Relaxed structures: Fm-3m Al(111) on P-31m Ta2N(0001)

13 cells of Al(111) on 4 of Ta2N(0001), with [13-4] along [11-20]; the film is strained by +4.1% and +4.1% in the plane and −3.0% along its normal. The learned potential PET-MAD placed the film on the substrate, for up to three pairs of terminations. DFT then relaxed up to 6 Å on each side of the interface, with the rest of the substrate held and the rest of the film rigid, and the same atoms of each slab alone.

The interface (Al78N36Ta72), relaxed in r2SCAN+rVV10:
186
Lattice="10.5583 0 0 -5.2791 9.1437 0 0 0 40.32" pbc="T T F"
N 2.641 1.526 6.857
N 7.92 1.526 6.857
N 0.004 3.047 6.854
N 5.283 3.047 6.854
N 0.001 6.098 6.857
N 5.28 6.098 6.857
N -2.636 7.619 6.854
N 2.643 7.619 6.854
Ta 1.799 0.001 7.802
Ta 7.079 0.001 7.802
Ta -0.899 1.562 7.803
Ta 4.38 1.562 7.803
Ta 1.743 3.018 7.801
Ta 7.022 3.018 7.801
Ta -0.84 4.573 7.802
Ta 4.439 4.573 7.802
Ta -3.538 6.134 7.803
Ta 1.741 6.134 7.803
Ta -0.897 7.59 7.801
Ta 4.382 7.59 7.801
N 0.003 0.003 9.034
N 5.282 0.003 9.034
N -2.637 4.575 9.034
N 2.642 4.575 9.034
Ta 0.882 1.527 10.221
Ta 6.161 1.527 10.221
Ta -1.758 3.045 10.217
Ta 3.521 3.045 10.217
Ta 0.879 4.571 10.218
Ta 6.158 4.571 10.218
Ta -1.758 6.098 10.221
Ta 3.522 6.098 10.221
Ta -4.398 7.616 10.217
Ta 0.881 7.616 10.217
Ta -1.761 9.142 10.218
Ta 3.518 9.142 10.218
N 2.64 1.526 11.458
N 7.919 1.526 11.458
N 0 3.049 11.457
N 5.279 3.049 11.457
N 0 6.098 11.458
N 5.28 6.098 11.458
N -2.64 7.621 11.457
N 2.639 7.621 11.457
Ta 1.76 0 12.711
Ta 7.039 0 12.711
Ta -0.88 1.524 12.711
Ta 4.399 1.524 12.711
Ta 1.76 3.048 12.711
Ta 7.039 3.048 12.711
Ta -0.88 4.572 12.711
Ta 4.399 4.572 12.711
Ta -3.519 6.096 12.711
Ta 1.76 6.096 12.711
Ta -0.88 7.62 12.711
Ta 4.399 7.62 12.711
N 0 0 13.924
N 5.279 0 13.924
N -2.64 4.572 13.924
N 2.64 4.572 13.924
Ta 3.521 0.005 15.139
Ta 8.796 0.001 15.12
Ta 0.88 1.518 15.142
Ta 6.155 1.53 15.129
Ta -1.757 3.043 15.124
Ta 3.513 3.049 15.141
Ta 0.879 4.566 15.132
Ta 6.151 4.574 15.123
Ta -1.753 6.099 15.126
Ta 3.52 6.096 15.122
Ta -4.392 7.618 15.13
Ta 0.879 7.618 15.12
N 2.641 1.525 16.403
N 7.928 1.525 16.369
N -0.005 3.037 16.382
N 5.273 3.058 16.381
N -0.004 6.104 16.372
N 5.276 6.088 16.37
N -2.627 7.621 16.382
N 2.639 7.621 16.364
Ta 7.04 0.006 17.594
Ta 9.68 1.511 17.635
Ta 4.404 1.55 17.647
Ta 1.738 3.042 17.643
Ta 7.053 3.066 17.599
Ta -0.901 4.573 17.602
Ta 4.39 4.58 17.634
Ta -3.508 6.077 17.602
Ta 1.759 6.096 17.595
Ta -0.867 7.628 17.633
Ta 4.403 7.621 17.592
Ta -3.498 9.131 17.645
N 5.282 0.037 18.822
N 2.606 4.558 18.819
N -5.249 9.121 18.822
N -2.639 4.571 18.854
Ta 6.38 1.52 19.983
Ta -1.539 3.092 20.024
Ta 6.092 4.355 20.021
Ta 0.775 4.757 19.981
Ta 3.459 6.102 20.043
Ta -1.902 6.266 20.024
Ta 6.048 7.434 19.982
Ta 0.926 7.676 20.036
Ta 3.548 9.077 20.045
Ta 3.527 0.086 20.098
Ta 0.944 1.482 20.095
Ta 3.445 3.014 20.092
Al 5.092 2.103 22.222
Al 0.891 3.354 22.227
Al -1.099 5.031 22.249
Al -3.367 8.259 22.231
Al 7.169 0.065 22.275
Al 9.823 1.19 22.278
Al 7.546 2.994 22.258
Al 4.067 4.623 22.27
Al 6.761 5.684 22.253
Al 1.638 6.178 22.267
Al 4.394 7.469 22.276
Al -0.671 7.877 22.26
Al 2.634 1.533 22.39
Al 1.352 0.383 24.594
Al 4.274 1.014 24.596
Al 7.094 1.726 24.582
Al -0.631 2.542 24.583
Al 2.259 3.192 24.601
Al 5.154 3.839 24.573
Al -2.636 4.581 24.572
Al 0.234 5.294 24.582
Al 3.089 6.003 24.561
Al 5.857 6.722 24.577
Al -1.891 7.37 24.577
Al 0.992 8.053 24.562
Al 3.818 8.838 24.563
Al 5.879 0.614 26.8
Al 8.721 1.317 26.8
Al 1.006 2.021 26.8
Al 3.848 2.724 26.8
Al 6.691 3.427 26.8
Al -1.025 4.131 26.8
Al 1.818 4.834 26.8
Al 4.66 5.537 26.8
Al -3.055 6.241 26.8
Al -0.213 6.944 26.8
Al 2.63 7.647 26.8
Al 5.473 8.351 26.8
Al -2.243 9.054 26.8
Al 7.503 0.145 29.027
Al -0.213 0.848 29.027
Al 2.63 1.552 29.027
Al 5.473 2.255 29.027
Al 8.315 2.958 29.027
Al 0.6 3.662 29.027
Al 3.442 4.365 29.027
Al 6.285 5.068 29.027
Al -1.431 5.772 29.027
Al 1.412 6.475 29.027
Al 4.254 7.178 29.027
Al -3.461 7.882 29.027
Al -0.619 8.585 29.027
Al 1.414 0.377 31.247
Al 4.257 1.08 31.247
Al 7.1 1.783 31.247
Al -0.616 2.487 31.247
Al 2.226 3.19 31.247
Al 5.069 3.893 31.247
Al -2.647 4.597 31.247
Al 0.196 5.3 31.247
Al 3.039 6.003 31.247
Al 5.881 6.707 31.247
Al -1.834 7.41 31.247
Al 1.008 8.114 31.247
Al 3.851 8.817 31.247
Al 5.879 0.606 33.507
Al 8.722 1.309 33.507
Al 1.006 2.012 33.507
Al 3.849 2.716 33.507
Al 6.691 3.419 33.507
Al -1.025 4.122 33.507
Al 1.818 4.826 33.507
Al 4.661 5.529 33.507
Al -3.055 6.232 33.507
Al -0.212 6.936 33.507
Al 2.63 7.639 33.507
Al 5.473 8.342 33.507
Al -2.243 9.046 33.507

The strained slab of Fm-3m Al(111) alone (Al78), relaxed in r2SCAN+rVV10:
78
Lattice="10.5583 0 0 -5.2791 9.1437 0 0 0 25.6" pbc="T T F"
Al 7.523 0.119 7.153
Al -0.18 0.818 7.156
Al 2.662 1.543 7.155
Al 5.501 2.25 7.154
Al 8.338 2.919 7.154
Al 0.614 3.634 7.154
Al 3.454 4.349 7.155
Al 6.307 5.056 7.155
Al -1.415 5.741 7.154
Al 1.425 6.45 7.153
Al 4.273 7.156 7.157
Al -3.431 7.868 7.154
Al -0.593 8.569 7.153
Al 1.438 0.362 9.458
Al 4.281 1.066 9.456
Al 7.12 1.762 9.458
Al -0.596 2.464 9.458
Al 2.245 3.173 9.459
Al 5.089 3.879 9.457
Al -2.627 4.575 9.456
Al 0.213 5.279 9.457
Al 3.056 5.982 9.458
Al 5.903 6.69 9.457
Al -1.814 7.394 9.456
Al 1.027 8.093 9.456
Al 3.871 8.795 9.457
Al 5.89 0.603 11.688
Al 8.732 1.307 11.688
Al 1.017 2.01 11.688
Al 3.859 2.714 11.688
Al 6.702 3.417 11.688
Al -1.014 4.12 11.688
Al 1.829 4.824 11.688
Al 4.671 5.527 11.688
Al -3.044 6.23 11.688
Al -0.202 6.934 11.688
Al 2.641 7.637 11.688
Al 5.484 8.34 11.688
Al -2.232 9.044 11.688
Al 7.514 0.135 13.915
Al -0.202 0.838 13.915
Al 2.641 1.541 13.915
Al 5.484 2.245 13.915
Al 8.326 2.948 13.915
Al 0.611 3.651 13.915
Al 3.453 4.355 13.915
Al 6.296 5.058 13.915
Al -1.42 5.761 13.915
Al 1.423 6.465 13.915
Al 4.265 7.168 13.915
Al -3.45 7.872 13.915
Al -0.608 8.575 13.915
Al 1.425 0.366 16.134
Al 4.268 1.069 16.134
Al 7.111 1.773 16.134
Al -0.605 2.476 16.134
Al 2.237 3.179 16.134
Al 5.08 3.883 16.134
Al -2.635 4.586 16.134
Al 0.207 5.29 16.134
Al 3.05 5.993 16.134
Al 5.892 6.696 16.134
Al -1.823 7.4 16.134
Al 1.019 8.103 16.134
Al 3.862 8.806 16.134
Al 5.89 0.595 18.395
Al 8.733 1.298 18.395
Al 1.017 2.002 18.395
Al 3.86 2.705 18.395
Al 6.702 3.409 18.395
Al -1.013 4.112 18.395
Al 1.829 4.815 18.395
Al 4.672 5.519 18.395
Al -3.044 6.222 18.395
Al -0.201 6.925 18.395
Al 2.641 7.629 18.395
Al 5.484 8.332 18.395
Al -2.232 9.035 18.395

The interface (Al78N36Ta72), relaxed in r2SCAN+rVV10:
186
Lattice="10.5583 0 0 -5.2791 9.1437 0 0 0 40.32" pbc="T T F"
N 2.642 1.527 6.832
N 7.921 1.527 6.832
N 0.002 6.098 6.832
N 5.281 6.098 6.832
Ta 1.798 0.024 7.797
Ta 7.077 0.024 7.797
Ta 4.363 1.557 7.802
Ta 9.643 1.557 7.802
Ta 1.758 3.008 7.793
Ta 7.037 3.008 7.793
Ta -0.842 4.596 7.797
Ta 4.437 4.596 7.797
Ta 1.724 6.129 7.802
Ta 7.003 6.129 7.802
Ta -0.882 7.58 7.793
Ta 4.397 7.58 7.793
N 0.002 0.004 9.006
N 5.282 0.004 9.006
N -2.637 4.576 9.006
N 2.642 4.576 9.006
Ta 3.515 0 10.18
Ta 8.794 0 10.18
Ta 0.887 1.527 10.186
Ta 6.166 1.527 10.186
Ta 3.519 3.042 10.179
Ta 8.798 3.042 10.179
Ta 0.876 4.572 10.18
Ta 6.155 4.572 10.18
Ta -1.753 6.099 10.186
Ta 3.526 6.099 10.186
Ta 0.88 7.614 10.179
Ta 6.159 7.614 10.179
N 2.642 1.526 11.43
N 7.921 1.526 11.43
N -0.001 3.049 11.426
N 5.278 3.049 11.426
N 0.002 6.097 11.43
N 5.281 6.097 11.43
N -2.64 7.621 11.426
N 2.639 7.621 11.426
Ta 1.76 0 12.677
Ta 7.039 0 12.677
Ta -0.88 1.524 12.677
Ta 4.399 1.524 12.677
Ta 1.76 3.048 12.677
Ta 7.039 3.048 12.677
Ta -0.88 4.572 12.677
Ta 4.399 4.572 12.677
Ta -3.519 6.096 12.677
Ta 1.76 6.096 12.677
Ta -0.88 7.62 12.677
Ta 4.399 7.62 12.677
N 0 0 13.889
N 5.279 0 13.889
N -2.64 4.572 13.889
N 2.64 4.572 13.889
Ta 3.519 0 15.102
Ta 8.798 0 15.102
Ta 0.88 1.524 15.102
Ta 6.159 1.524 15.102
Ta -1.76 3.048 15.102
Ta 3.519 3.048 15.102
Ta 0.88 4.572 15.102
Ta 6.159 4.572 15.102
Ta -1.76 6.096 15.102
Ta 3.52 6.096 15.102
Ta -4.399 7.62 15.102
Ta 0.88 7.62 15.102
N 2.641 1.525 16.325
N 2.64 7.62 16.335
N 7.899 1.527 16.357
N 5.3 3.037 16.356
N -0.002 3.072 16.353
N 0.008 6.076 16.356
N 5.295 6.112 16.357
N -2.66 7.607 16.354
Ta 1.743 0.021 17.566
Ta 4.393 1.5 17.569
Ta -0.885 1.557 17.575
Ta 1.789 3.062 17.559
Ta 4.423 4.565 17.571
Ta 1.793 6.103 17.588
Ta -0.899 7.607 17.569
Ta 4.385 7.655 17.583
Ta 1.746 9.114 17.591
Ta 7.035 3.031 17.659
Ta -0.863 4.577 17.66
Ta 7.027 6.111 17.662
N -0.044 0.077 18.78
N 2.727 4.58 18.781
N 7.919 4.569 18.832
N -0.041 9.062 18.785
Ta 0.976 4.577 19.938
Ta 6.103 7.711 19.947
Ta 8.699 0.144 20.032
Ta 6.103 1.427 19.956
Ta 0.918 1.628 19.961
Ta 3.584 2.981 19.954
Ta 3.693 6.122 20.038
Ta 0.817 7.455 20.04
Ta -1.859 9.104 19.954
Ta -1.679 3.128 20.137
Ta 6.176 4.456 20.119
Ta -1.876 6.124 20.135
N 2.627 7.622 21.202
N 5.335 2.864 21.304
N 0.127 3.2 21.307
N -2.847 7.637 21.313
Al 1.699 0.111 22.245
Al 4.342 1.399 22.242
Al -0.58 1.692 22.294
Al 7.346 2.091 22.284
Al 1.886 3.076 22.254
Al 4.417 4.229 22.309
Al -0.211 5.276 22.271
Al 2.284 5.992 22.32
Al 6.067 6.321 22.276
Al -1.187 7.767 22.307
Al 4.2 8.123 22.328
Al 1.409 8.734 22.329
Al 7.91 4.571 22.427
Al 5.858 0.682 24.59
Al 8.722 1.237 24.6
Al 1.004 1.952 24.574
Al 3.813 2.739 24.573
Al 6.662 3.43 24.618
Al -1.021 4.08 24.618
Al 1.76 4.738 24.585
Al 4.628 5.564 24.611
Al -3.02 6.222 24.625
Al -0.137 6.91 24.597
Al 2.639 7.613 24.617
Al 5.593 8.305 24.581
Al -2.188 9.038 24.584
Al 7.505 0.132 26.821
Al -0.21 0.836 26.821
Al 2.632 1.539 26.821
Al 5.475 2.242 26.821
Al 8.317 2.946 26.821
Al 0.602 3.649 26.821
Al 3.444 4.352 26.821
Al 6.287 5.056 26.821
Al -1.429 5.759 26.821
Al 1.414 6.462 26.821
Al 4.257 7.166 26.821
Al -3.459 7.869 26.821
Al -0.616 8.572 26.821
Al 1.414 0.366 29.048
Al 4.257 1.07 29.048
Al 7.099 1.773 29.048
Al -0.616 2.477 29.048
Al 2.226 3.18 29.048
Al 5.069 3.883 29.048
Al -2.647 4.587 29.048
Al 0.196 5.29 29.048
Al 3.038 5.994 29.048
Al 5.881 6.697 29.048
Al -1.835 7.4 29.048
Al 1.008 8.104 29.048
Al 3.85 8.807 29.048
Al 5.883 0.598 31.268
Al 8.726 1.302 31.268
Al 1.01 2.005 31.268
Al 3.853 2.708 31.268
Al 6.696 3.412 31.268
Al -1.02 4.115 31.268
Al 1.823 4.818 31.268
Al 4.665 5.522 31.268
Al -3.05 6.225 31.268
Al -0.208 6.928 31.268
Al 2.635 7.632 31.268
Al 5.477 8.335 31.268
Al -2.238 9.039 31.268
Al 7.506 0.124 33.528
Al -0.21 0.827 33.528
Al 2.632 1.53 33.528
Al 5.475 2.234 33.528
Al 8.318 2.937 33.528
Al 0.602 3.641 33.528
Al 3.445 4.344 33.528
Al 6.287 5.047 33.528
Al -1.428 5.751 33.528
Al 1.414 6.454 33.528
Al 4.257 7.157 33.528
Al -3.459 7.861 33.528
Al -0.616 8.564 33.528
